Relaxed structures: P6422 TaSi2(0001) on Pmmn Cu3Sn(100)

4 cells of TaSi2(0001) on 3 of Cu3Sn(100), with [11-20] along [001]; the film is strained by −0.2% and −0.8% in the plane and +0.4% along its normal. The learned potential PET-MAD placed the film on the substrate, for up to three pairs of terminations. DFT then relaxed up to 6 Å on each side of the interface, with the rest of the substrate held and the rest of the film rigid, and the same atoms of each slab alone.

The interface (54 Cu, 48 Si, 18 Sn and 24 Ta atoms), relaxed in r2SCAN+rVV10:
144
Lattice="4.7566 0 0 0 16.3784 0 0 0 38.4" pbc="T T F"
Sn 3.991 2.734 7.173
Sn 3.991 8.193 7.173
Sn 3.991 13.652 7.173
Cu 3.821 0.003 7.511
Cu 1.628 1.413 7.509
Cu 1.627 4.05 7.51
Cu 3.821 5.463 7.511
Cu 1.628 6.873 7.509
Cu 1.627 9.509 7.51
Cu 3.821 10.922 7.511
Cu 1.628 12.332 7.509
Cu 1.627 14.969 7.51
Sn 0.779 0.002 9.574
Cu 3.153 1.422 9.564
Cu 0.868 2.732 9.58
Cu 3.155 4.039 9.563
Sn 0.779 5.462 9.574
Cu 3.153 6.882 9.564
Cu 0.868 8.192 9.58
Cu 3.155 9.498 9.563
Sn 0.779 10.921 9.574
Cu 3.153 12.341 9.564
Cu 0.868 13.651 9.58
Cu 3.155 14.958 9.563
Cu 3.798 0 11.68
Cu 1.64 1.387 11.696
Sn 4.007 2.73 11.736
Cu 1.639 4.073 11.695
Cu 3.798 5.459 11.68
Cu 1.64 6.846 11.696
Sn 4.007 8.189 11.736
Cu 1.639 9.533 11.695
Cu 3.798 10.918 11.68
Cu 1.64 12.306 11.696
Sn 4.007 13.649 11.736
Cu 1.639 14.992 11.695
Sn 0.72 0.003 13.842
Cu 3.083 1.355 13.824
Cu 0.948 2.737 13.834
Cu 3.143 4.128 13.847
Sn 0.759 5.482 13.827
Cu 1.021 8.189 13.841
Cu 3.158 9.596 13.834
Sn 0.766 10.9 13.835
Cu 3.147 12.251 13.836
Cu 0.952 13.657 13.813
Cu 3.084 15.036 13.836
Cu 3.149 6.79 13.858
Cu 3.633 0.009 15.899
Cu 1.657 4.054 15.913
Cu 1.665 12.364 15.88
Cu 1.593 1.443 15.988
Sn 3.98 2.723 15.991
Cu 3.826 5.431 16.015
Cu 1.751 6.885 16.002
Sn 4.128 8.194 15.962
Cu 1.765 9.475 15.97
Cu 3.814 10.956 16.006
Sn 3.982 13.668 15.979
Cu 1.592 14.952 15.995
Sn 0.967 10.941 17.937
Sn 0.547 16.373 17.93
Sn 0.879 5.476 17.985
Cu 3.326 9.559 18.137
Cu 2.963 1.512 18.205
Cu 0.758 2.685 18.22
Cu 3.326 6.85 18.151
Cu 0.721 13.717 18.185
Cu 3.255 4.072 18.253
Cu 1.127 8.196 18.35
Cu 3.344 12.238 18.273
Cu 2.972 14.811 18.263
Si 1.515 1.377 20.249
Si 3.903 2.747 20.203
Si 3.877 13.621 20.204
Si 3.765 5.478 20.256
Si 1.548 6.872 20.317
Si 1.433 9.551 20.322
Si 3.861 10.895 20.262
Si 1.548 15.05 20.256
Ta 3.868 0.037 20.417
Ta 1.465 4.147 20.435
Ta 3.851 8.217 20.427
Ta 1.469 12.302 20.414
Si 0.296 0.81 22.521
Ta 2.672 2.107 22.51
Si 0.279 3.375 22.52
Si 2.659 4.896 22.535
Ta 0.266 6.193 22.505
Si 2.651 7.478 22.541
Si 0.271 8.989 22.545
Ta 2.648 10.28 22.531
Si 0.27 11.56 22.523
Si 2.674 13.085 22.506
Ta 0.286 14.374 22.483
Si 2.675 15.658 22.521
Ta 1.472 0.035 24.711
Si 3.9 1.421 24.707
Si 1.415 2.743 24.701
Ta 3.84 4.127 24.716
Si 1.51 5.52 24.709
Si 3.79 6.834 24.71
Ta 1.463 8.225 24.724
Si 3.892 9.616 24.72
Si 1.41 10.936 24.709
Ta 3.841 12.321 24.716
Si 1.519 13.709 24.698
Si 3.804 15.023 24.698
Ta 3.846 0.034 26.906
Si 1.414 1.424 26.906
Si 3.898 2.743 26.902
Ta 1.468 4.129 26.906
Si 3.792 5.519 26.906
Si 1.52 6.838 26.902
Ta 3.846 8.223 26.906
Si 1.414 9.613 26.906
Si 3.898 10.932 26.902
Ta 1.468 12.318 26.906
Si 3.792 13.708 26.906
Si 1.52 15.027 26.902
Si 0.279 0.782 29.07
Ta 2.658 2.081 29.077
Si 0.283 3.381 29.071
Si 2.657 4.877 29.07
Ta 0.28 6.176 29.077
Si 2.661 7.476 29.071
Si 0.279 8.971 29.07
Ta 2.658 10.27 29.077
Si 0.283 11.57 29.071
Si 2.657 13.066 29.07
Ta 0.28 14.365 29.077
Si 2.661 15.665 29.071
Ta 1.474 0.038 31.175
Ta 3.852 4.133 31.175
Ta 1.474 8.228 31.175
Ta 3.852 12.322 31.175
Si 3.886 1.372 31.279
Si 1.434 2.812 31.283
Si 1.508 5.467 31.279
Si 3.812 6.907 31.283
Si 3.886 9.562 31.279
Si 1.434 11.002 31.283
Si 1.508 13.656 31.279
Si 3.812 15.096 31.283

The strained slab of P6422 TaSi2(0001) alone (48 Si and 24 Ta atoms), relaxed in r2SCAN+rVV10:
72
Lattice="4.7566 0 0 0 16.3784 0 0 0 24" pbc="T T F"
Si 1.53 1.371 6.439
Si 3.837 2.815 6.439
Si 3.909 5.466 6.439
Si 1.459 6.91 6.439
Si 1.53 9.56 6.439
Si 3.837 11.005 6.439
Si 3.909 13.655 6.439
Si 1.459 15.099 6.439
Ta 3.873 0.046 6.613
Ta 1.495 4.141 6.613
Ta 3.873 8.235 6.613
Ta 1.495 12.33 6.613
Si 0.301 0.81 8.697
Ta 2.684 2.095 8.724
Si 0.309 3.378 8.697
Si 2.68 4.905 8.697
Ta 0.305 6.189 8.724
Si 2.688 7.473 8.697
Si 0.301 8.999 8.697
Ta 2.684 10.284 8.724
Si 0.309 11.568 8.697
Si 2.68 13.094 8.697
Ta 0.305 14.378 8.724
Si 2.688 15.662 8.697
Ta 1.494 0.047 10.899
Si 3.927 1.433 10.901
Si 1.439 2.755 10.901
Ta 3.872 4.141 10.899
Si 1.549 5.527 10.901
Si 3.817 6.849 10.901
Ta 1.494 8.236 10.899
Si 3.927 9.622 10.901
Si 1.439 10.944 10.901
Ta 3.872 12.331 10.899
Si 1.549 13.716 10.901
Si 3.817 15.039 10.901
Ta 3.873 0.045 13.095
Si 1.44 1.435 13.095
Si 3.924 2.754 13.091
Ta 1.494 4.14 13.095
Si 3.818 5.53 13.095
Si 1.546 6.849 13.091
Ta 3.873 8.235 13.095
Si 1.44 9.624 13.095
Si 3.924 10.943 13.091
Ta 1.494 12.329 13.095
Si 3.818 13.719 13.095
Si 1.546 15.038 13.091
Si 0.305 0.793 15.259
Ta 2.684 2.092 15.266
Si 0.309 3.392 15.26
Si 2.683 4.888 15.259
Ta 0.306 6.187 15.266
Si 2.687 7.487 15.26
Si 0.305 8.982 15.259
Ta 2.684 10.281 15.266
Si 0.309 11.582 15.26
Si 2.683 13.077 15.259
Ta 0.306 14.376 15.266
Si 2.687 15.676 15.26
Ta 1.5 0.05 17.364
Ta 3.878 4.144 17.364
Ta 1.5 8.239 17.364
Ta 3.878 12.333 17.364
Si 3.913 1.383 17.468
Si 1.46 2.823 17.472
Si 1.534 5.478 17.468
Si 3.838 6.918 17.472
Si 3.913 9.573 17.468
Si 1.46 11.013 17.472
Si 1.534 13.667 17.468
Si 3.838 15.107 17.472
